Relaxed structures from a DFT study of Fe on Ga's site at the As core of the 90° Shockley partial in GaAs (F-43m)

They can include metastable forms and reference structures, such as a clean host or a free molecule. Learned potentials proposed many of the starting structures, and made any amorphous part.

The defect in the dipole's cell (As288FeGa287, charge -3, net moment 2 μB), relaxed in r2SCAN:
576
Lattice="19.6274 -19.6999 0.0151 21.968 19.6999 -0.0305 0 0 16.0337" pbc="T T T"
As 20.436 -16.826 0.026
Ga 22.723 -15.997 0.021
As 15.681 -13.533 0.018
As 22.626 -13.539 0.013
Ga 17.996 -12.714 0.017
As 17.968 -10.25 0.012
As 10.982 -10.247 0.022
Ga 20.285 -9.435 0.008
As 20.319 -6.976 0.007
Ga 22.637 -6.151 0.001
Ga 29.508 -6.185 0.011
Ga 8.595 -6.116 0.02
Ga 15.699 -6.137 0.003
As 36.221 -3.779 -0.006
As 8.503 -3.658 0.022
As 22.755 -3.694 -0.003
As 29.566 -3.744 0.007
Ga 3.814 -2.868 0.026
Ga 18.185 -2.866 0.001
As 18.526 -0.422 0.001
As 35.446 2.825 0.018
As 21.148 2.87 -0.004
As 14.363 3.004 -0.009
Ga 23.489 3.698 -0.006
Ga 37.746 3.701 -0.001
Ga 16.646 3.757 -0.001
As 30.609 6.107 0.01
As 16.714 6.192 0.002
As 23.591 6.157 -0.004
Ga 19.01 6.997 -0.003
Ga 25.928 6.964 0.001
Ga 32.944 6.958 0.003
As 19.025 9.443 0.001
As 25.953 9.43 -0.002
Ga 14.431 10.223 0.017
Ga 21.325 10.264 -0.004
Ga 28.279 10.257 0.007
As 21.283 12.717 -0.003
As 28.248 12.724 -0.005
Ga 16.683 13.487 -0.009
Ga 23.586 13.54 -0.006
As 23.48 15.994 -0.007
Ga 18.843 16.806 -0.01
As 3.474 -0.416 0.099
Ga 1.138 0.415 0.054
Ga 7.913 0.4 0.063
Ga 30.644 3.611 0.082
As 14.401 12.656 0.053
Ga 31.873 -2.948 0.175
Ga 13.886 0.623 0.272
As 32.288 -0.563 0.688
Ga 11.644 0.614 1.306
As 34.694 -0.586 1.793
Ga 12.176 -6.048 1.947
As 12.238 -3.565 1.855
As 28.818 -0.504 1.948
Ga 24.327 0.413 1.938
As 10.973 2.936 1.897
Ga 8.706 7.019 1.946
As 16.978 -16.823 2.027
Ga 19.277 -15.993 2.029
As 19.167 -13.537 2.02
As 26.049 -13.503 1.991
Ga 14.473 -12.737 2.022
Ga 21.47 -12.719 2.015
As 14.47 -10.253 2.013
As 21.435 -10.264 2.01
As 28.308 -10.252 1.987
Ga 30.618 -9.49 1.998
Ga 9.819 -9.39 2.031
Ga 16.8 -9.429 2.018
Ga 23.736 -9.435 2.007
As 30.605 -7.069 2.003
As 16.838 -6.96 2.021
As 23.761 -6.987 2.004
As 9.828 -6.895 2.02
Ga 26.066 -6.174 1.996
Ga 19.174 -6.15 2.013
As 5.029 -3.672 2.036
As 19.299 -3.69 2.016
As 26.15 -3.73 1.99
Ga 35.104 -2.981 2.012
Ga 21.638 -2.858 2
Ga 28.446 -2.911 1.994
Ga 14.681 -2.806 1.981
As 21.962 -0.411 1.987
Ga 17.497 0.414 2.032
Ga 39.271 0.418 2.004
As 4.243 2.872 2.01
As 17.72 2.872 2.003
As 24.652 2.863 1.985
Ga 27.045 3.641 1.993
Ga 34.129 3.587 2.008
Ga 20.027 3.699 2.003
Ga 6.494 3.756 1.966
Ga 13.216 3.826 1.969
As 27.102 6.124 1.996
As 34.119 6.091 1.997
As 13.274 6.243 1.999
As 20.133 6.156 2.002
Ga 29.453 6.936 2.028
Ga 15.578 6.995 2.006
Ga 22.447 6.982 2.002
As 15.582 9.428 2.018
As 22.477 9.442 2.003
As 29.466 9.43 2.009
Ga 17.871 10.253 2.007
Ga 24.794 10.265 2.002
As 17.827 12.697 2.008
As 24.764 12.728 2.002
Ga 20.113 13.53 2.001
Ga 27.082 13.566 2.005
As 20.002 15.98 1.996
Ga 22.281 16.815 1.993
As 21.968 19.272 2.003
Ga 32.887 -6.262 2.094
Ga 7.347 -2.792 2.071
As 15.207 -0.396 2.061
Ga 4.664 0.424 2.083
As 31.772 2.735 2.075
As 32.852 -3.846 2.197
As 7.045 -0.337 2.212
Fe 31.004 0.412 2.373
As 11.755 -0.358 3.635
Ga 11.19 -2.747 3.917
Ga 27.674 0.346 3.903
Ga 35.694 0.384 3.891
Ga 9.861 3.806 3.928
As 9.85 6.236 3.941
As 20.439 -16.828 4.031
Ga 22.728 -15.998 4.03
As 15.674 -13.549 4.021
As 22.618 -13.546 4.019
Ga 17.991 -12.725 4.022
Ga 24.908 -12.72 4.01
As 10.982 -10.262 4.029
As 17.967 -10.262 4.017
As 24.864 -10.276 4.008
Ga 27.16 -9.47 3.996
Ga 13.302 -9.388 4.009
Ga 20.284 -9.443 4.014
As 20.321 -6.986 4.011
As 27.156 -7.041 4.001
As 13.321 -6.897 3.987
Ga 29.464 -6.303 4.004
Ga 22.634 -6.155 4.006
Ga 15.676 -6.108 4.024
Ga 8.674 -6.003 4.032
As 29.45 -3.9 3.985
As 36.223 -3.754 4.039
As 22.75 -3.702 4
As 15.773 -3.641 4.032
As 8.701 -3.494 4.037
Ga 3.784 -2.878 4.027
Ga 25.067 -2.877 3.991
Ga 18.155 -2.848 4.018
As 3.449 -0.422 4.029
As 25.343 -0.431 3.977
As 38.098 -0.426 3.961
Ga 1.126 0.415 4.016
Ga 14.053 0.4 4.048
Ga 20.865 0.418 4.022
As 28.181 2.793 4.007
As 35.411 2.846 3.992
As 14.288 2.874 3.957
As 21.162 2.87 4.002
As 7.578 3 3.995
Ga 16.585 3.689 4.001
Ga 23.504 3.691 3.992
Ga 37.734 3.684 3.991
As 16.685 6.144 4.009
As 23.606 6.157 3.998
Ga 32.941 6.938 4.004
Ga 12.14 7.026 4
Ga 18.986 6.968 4.005
Ga 25.944 6.974 3.996
As 12.13 9.449 4.004
As 19.011 9.421 4.008
As 25.976 9.449 4.001
Ga 14.439 10.213 4.028
Ga 21.311 10.253 4.006
Ga 28.308 10.295 4.007
As 21.27 12.707 4.006
As 28.309 12.782 4.002
Ga 16.68 13.505 4.02
Ga 23.572 13.531 4.002
As 23.457 15.985 3.998
Ga 18.841 16.824 3.997
As 18.514 -0.405 4.077
Ga 30.623 3.574 4.053
As 30.603 6.084 4.052
As 14.415 12.636 4.059
Ga 31.664 -2.985 4.188
Ga 8.079 0.612 4.298
As 31.161 -0.589 4.521
Ga 10.315 0.605 5.333
As 28.882 -0.613 5.79
As 10.946 2.928 5.909
As 16.956 -16.829 6.031
Ga 19.262 -16.004 6.033
As 19.158 -13.545 6.029
As 26.045 -13.504 6.028
Ga 14.497 -12.716 6.024
Ga 21.463 -12.727 6.025
As 21.427 -10.27 6.021
As 28.308 -10.259 5.999
As 14.48 -10.241 6.01
Ga 30.61 -9.471 6.023
Ga 9.819 -9.398 6.032
Ga 16.809 -9.429 6.019
Ga 23.728 -9.443 6.01
As 30.598 -7.05 6.027
As 16.848 -6.967 6.013
As 23.749 -6.996 6.012
As 9.828 -6.903 6.033
Ga 19.181 -6.154 6.014
Ga 26.055 -6.196 6.005
Ga 12.172 -6.052 6.011
As 26.12 -3.756 6.003
As 5.002 -3.701 6.021
As 19.308 -3.699 6.009
As 12.226 -3.563 6.009
Ga 28.418 -2.994 5.971
Ga 21.646 -2.867 6.007
Ga 35.051 -2.91 6.023
Ga 7.306 -2.812 6.019
As 34.762 -0.458 5.964
As 21.973 -0.421 6.017
Ga 24.297 0.424 5.993
Ga 39.249 0.411 5.971
As 4.236 2.876 6.022
As 17.699 2.867 6.011
As 24.637 2.871 6.002
Ga 13.237 3.721 5.971
Ga 20.021 3.687 6.003
Ga 27.013 3.672 5.979
Ga 34.222 3.656 6.031
Ga 6.498 3.757 6.023
As 20.128 6.148 6.007
As 27.09 6.144 6.007
As 34.149 6.134 6.01
As 13.261 6.169 5.989
Ga 8.71 7.007 5.963
Ga 15.559 6.971 6.014
Ga 22.445 6.971 6.002
Ga 29.437 6.957 6.03
As 15.574 9.411 6.031
As 22.473 9.431 6.006
As 29.461 9.443 6.019
Ga 17.867 10.239 6.013
Ga 24.791 10.25 6.004
As 17.83 12.684 6.016
As 24.754 12.711 6.003
Ga 20.111 13.536 6.008
Ga 27.068 13.544 6
As 20.003 15.989 6.004
Ga 22.284 16.825 6.003
As 21.985 19.284 5.993
Ga 32.892 -6.265 6.071
As 32.841 -3.848 6.124
Ga 14.636 -2.778 6.059
As 6.756 -0.401 6.099
Ga 4.476 0.412 6.064
Ga 17.32 0.422 6.073
As 31.898 2.796 6.097
As 14.926 -0.328 6.2
Ga 32.436 0.364 6.325
As 10.203 -0.385 7.64
Ga 10.813 -2.774 7.916
As 25.47 -0.425 7.949
Ga 27.876 0.378 7.86
Ga 9.876 3.777 7.928
As 20.432 -16.829 8.039
Ga 22.719 -16 8.035
As 15.674 -13.542 8.034
As 22.622 -13.543 8.029
Ga 17.991 -12.719 8.035
Ga 24.902 -12.682 8.019
As 10.98 -10.263 8.041
As 17.964 -10.255 8.029
As 24.871 -10.242 8.017
Ga 13.31 -9.423 8.019
Ga 20.282 -9.438 8.026
Ga 27.175 -9.442 8.003
As 20.317 -6.979 8.024
As 27.184 -7.004 8.011
As 13.35 -6.946 7.994
Ga 22.635 -6.153 8.018
Ga 29.486 -6.214 8.027
Ga 8.595 -6.117 8.037
Ga 15.698 -6.141 8.02
As 29.516 -3.781 8.008
As 36.202 -3.759 8.021
As 8.504 -3.659 8.039
As 15.825 -3.684 8.014
As 22.753 -3.696 8.017
Ga 3.811 -2.867 8.039
Ga 18.185 -2.868 8.019
Ga 25.076 -2.865 8.003
As 18.527 -0.423 8.018
As 38.199 -0.432 7.999
Ga 35.86 0.344 7.994
Ga 20.851 0.419 8.002
As 28.189 2.83 7.975
As 35.436 2.809 8.024
As 7.633 2.881 8.003
As 21.149 2.869 8.011
As 14.364 3.005 8.008
Ga 23.491 3.696 8.004
Ga 37.738 3.692 8.017
Ga 16.646 3.757 8.016
As 30.605 6.086 8.032
As 9.844 6.209 7.962
As 16.714 6.192 8.019
As 23.592 6.155 8.012
Ga 32.942 6.937 8.018
Ga 12.142 6.991 7.99
Ga 19.01 6.997 8.013
Ga 25.928 6.962 8.012
As 12.135 9.418 7.998
As 19.025 9.443 8.018
As 25.953 9.428 8.014
Ga 14.43 10.226 8.035
Ga 21.324 10.265 8.011
Ga 28.279 10.254 8.024
As 21.281 12.719 8.01
As 28.248 12.722 8.013
Ga 16.673 13.503 8.013
Ga 23.584 13.54 8.009
As 23.478 15.995 8.004
Ga 18.831 16.81 8.007
As 3.463 -0.416 8.107
Ga 1.122 0.412 8.054
Ga 7.914 0.399 8.079
Ga 30.604 3.586 8.06
As 14.396 12.659 8.069
Ga 31.807 -3.003 8.162
Ga 13.886 0.624 8.288
As 32.294 -0.654 8.54
Ga 11.644 0.615 9.322
As 12.237 -3.567 9.872
As 34.675 -0.52 9.934
As 10.973 2.936 9.914
As 16.978 -16.826 10.042
Ga 19.276 -15.994 10.043
As 19.168 -13.538 10.036
As 26.049 -13.504 10.007
Ga 14.464 -12.758 10.041
Ga 21.471 -12.719 10.031
As 14.463 -10.268 10.031
As 21.436 -10.262 10.027
As 28.309 -10.254 10.003
Ga 30.62 -9.494 10.014
Ga 9.818 -9.397 10.047
Ga 16.795 -9.438 10.035
Ga 23.737 -9.433 10.024
As 30.609 -7.073 10.016
As 16.835 -6.967 10.039
As 23.763 -6.983 10.022
As 9.827 -6.9 10.036
Ga 19.171 -6.153 10.031
Ga 26.07 -6.171 10.014
Ga 12.175 -6.051 9.963
As 5.028 -3.671 10.05
As 19.298 -3.693 10.035
As 26.156 -3.72 10.011
Ga 21.637 -2.86 10.019
Ga 28.465 -2.93 10.014
Ga 35.102 -2.916 10.039
Ga 14.679 -2.808 9.997
As 28.734 -0.475 9.959
As 21.956 -0.411 10.009
Ga 17.495 0.414 10.047
Ga 24.317 0.416 9.956
Ga 39.28 0.415 10.011
As 4.242 2.871 10.024
As 17.721 2.872 10.02
As 24.644 2.865 10.004
Ga 34.164 3.534 10.037
Ga 27.03 3.648 10.006
Ga 20.028 3.699 10.019
Ga 6.494 3.755 9.982
Ga 13.216 3.826 9.986
As 27.097 6.126 10.014
As 34.101 6.053 10.019
As 13.274 6.244 10.016
As 20.133 6.155 10.017
Ga 29.449 6.927 10.045
Ga 8.707 7.018 9.963
Ga 15.579 6.996 10.023
Ga 22.446 6.982 10.017
As 15.582 9.429 10.035
As 22.476 9.442 10.017
As 29.465 9.423 10.027
Ga 17.871 10.256 10.022
Ga 24.793 10.265 10.018
As 17.827 12.7 10.021
As 24.764 12.727 10.016
Ga 20.113 13.53 10.015
Ga 27.08 13.568 10.02
As 20.003 15.979 10.007
Ga 22.281 16.814 10.005
As 21.974 19.272 10.012
Ga 32.89 -6.254 10.112
Ga 7.346 -2.791 10.086
As 15.206 -0.397 10.077
Ga 4.66 0.423 10.092
As 31.713 2.738 10.116
As 32.857 -3.833 10.189
As 7.043 -0.336 10.226
Ga 31.026 0.338 10.346
As 11.754 -0.358 11.651
Ga 11.188 -2.748 11.932
Ga 27.649 0.38 11.943
Ga 35.821 0.385 11.923
Ga 9.861 3.807 11.944
As 20.44 -16.827 12.046
Ga 22.729 -15.998 12.045
As 15.681 -13.544 12.041
As 22.62 -13.545 12.036
Ga 17.997 -12.72 12.038
Ga 24.91 -12.72 12.026
As 10.981 -10.268 12.045
As 17.97 -10.259 12.034
As 24.866 -10.274 12.025
Ga 27.162 -9.47 12.013
Ga 13.301 -9.393 12.026
Ga 20.287 -9.44 12.031
As 20.324 -6.983 12.029
As 27.159 -7.04 12.018
As 13.319 -6.9 12.003
Ga 29.47 -6.318 12.018
Ga 22.638 -6.152 12.025
Ga 15.674 -6.11 12.04
Ga 8.673 -6.002 12.046
As 29.463 -3.91 12.004
As 22.755 -3.699 12.021
As 36.233 -3.747 12.042
As 15.77 -3.642 12.049
Ga 3.784 -2.878 12.042
Ga 25.075 -2.877 12.015
Ga 18.153 -2.849 12.035
As 3.455 -0.422 12.042
As 25.335 -0.425 12
As 38.188 -0.427 12.011
Ga 1.135 0.416 12.026
Ga 20.857 0.42 12.04
As 28.16 2.812 12.037
As 35.437 2.837 12.033
As 14.288 2.874 11.973
As 21.16 2.871 12.02
As 7.577 3 12.011
Ga 16.585 3.689 12.017
Ga 23.501 3.696 12.013
Ga 37.749 3.693 12.012
As 16.685 6.144 12.025
As 9.85 6.237 11.959
As 23.603 6.16 12.016
Ga 32.944 6.93 12.027
Ga 12.141 7.027 12.018
Ga 18.986 6.967 12.021
Ga 25.94 6.975 12.017
As 19.012 9.42 12.021
As 25.975 9.45 12.017
As 12.133 9.45 12.022
Ga 14.44 10.218 12.045
Ga 21.312 10.252 12.022
Ga 28.306 10.297 12.022
As 21.272 12.706 12.02
As 28.307 12.784 12.017
Ga 16.686 13.511 12.033
Ga 23.573 13.53 12.017
As 23.458 15.984 12.012
Ga 18.859 16.82 12.016
As 8.7 -3.493 12.052
As 18.509 -0.405 12.094
Ga 14.052 0.4 12.064
Ga 30.598 3.577 12.125
As 30.602 6.079 12.074
As 14.419 12.643 12.076
Ga 31.686 -3.032 12.201
Ga 8.076 0.612 12.313
As 31.186 -0.632 12.689
Ga 10.313 0.605 13.348
As 28.894 -0.613 13.788
As 10.945 2.928 13.925
As 19.165 -13.54 14.046
As 26.047 -13.502 14.045
Ga 14.503 -12.71 14.043
Ga 21.469 -12.722 14.042
As 21.433 -10.265 14.038
As 28.312 -10.255 14.016
As 14.482 -10.237 14.027
Ga 30.614 -9.468 14.041
Ga 9.819 -9.395 14.047
Ga 16.811 -9.426 14.036
Ga 23.734 -9.438 14.028
As 16.849 -6.965 14.029
As 23.757 -6.99 14.029
As 30.606 -7.044 14.047
As 9.826 -6.901 14.047
Ga 19.181 -6.152 14.031
Ga 26.065 -6.19 14.026
Ga 12.172 -6.051 14.027
As 5.001 -3.7 14.038
As 19.307 -3.697 14.026
As 26.138 -3.748 14.025
As 12.225 -3.562 14.024
Ga 28.448 -3.012 13.998
Ga 21.644 -2.865 14.025
Ga 35.081 -2.913 14.033
Ga 7.305 -2.811 14.036
As 34.825 -0.456 13.962
As 21.967 -0.418 14.033
Ga 24.289 0.429 14.02
Ga 39.319 0.42 14.002
As 4.235 2.877 14.039
As 17.698 2.868 14.028
As 24.632 2.875 14.024
Ga 13.236 3.721 13.987
Ga 20.02 3.688 14.021
Ga 27.007 3.674 14.029
Ga 6.498 3.758 14.04
As 20.128 6.149 14.024
As 27.088 6.146 14.028
As 34.155 6.143 14.033
As 13.261 6.169 14.006
Ga 8.711 7.009 13.98
Ga 15.559 6.971 14.03
Ga 22.444 6.972 14.021
As 15.575 9.411 14.046
As 22.473 9.432 14.024
As 29.459 9.448 14.032
Ga 17.87 10.235 14.026
Ga 24.79 10.251 14.022
As 17.836 12.679 14.026
As 24.753 12.712 14.02
Ga 20.118 13.531 14.026
Ga 27.068 13.545 14.016
As 20.014 15.983 14.022
Ga 22.294 16.822 14.022
As 22.031 19.284 14.021
As 16.97 -16.825 14.053
Ga 19.272 -15.998 14.051
Ga 32.902 -6.259 14.092
Ga 14.635 -2.778 14.075
As 6.756 -0.4 14.116
Ga 4.475 0.413 14.082
Ga 17.318 0.423 14.09
As 31.92 2.798 14.135
Ga 34.242 3.668 14.054
Ga 29.434 6.965 14.052
As 32.864 -3.836 14.156
As 14.924 -0.327 14.216
Ga 32.551 0.386 14.447
As 10.202 -0.384 15.656
Ga 10.813 -2.773 15.933
Ga 9.875 3.776 15.945
Ga 24.906 -12.676 16.036
As 24.879 -10.235 16.034
Ga 13.313 -9.414 16.035
Ga 27.184 -9.429 16.02
As 27.202 -6.988 16.03
As 13.352 -6.939 16.01
As 15.825 -3.681 16.03
Ga 25.078 -2.861 16.023
As 25.481 -0.424 15.953
As 38.239 -0.431 16.007
Ga 20.849 0.421 16.021
Ga 27.9 0.379 15.956
Ga 35.92 0.37 15.965
As 28.219 2.833 15.999
As 7.633 2.881 16.021
As 9.844 6.21 15.979
Ga 12.142 6.991 16.008
As 12.135 9.419 16.017
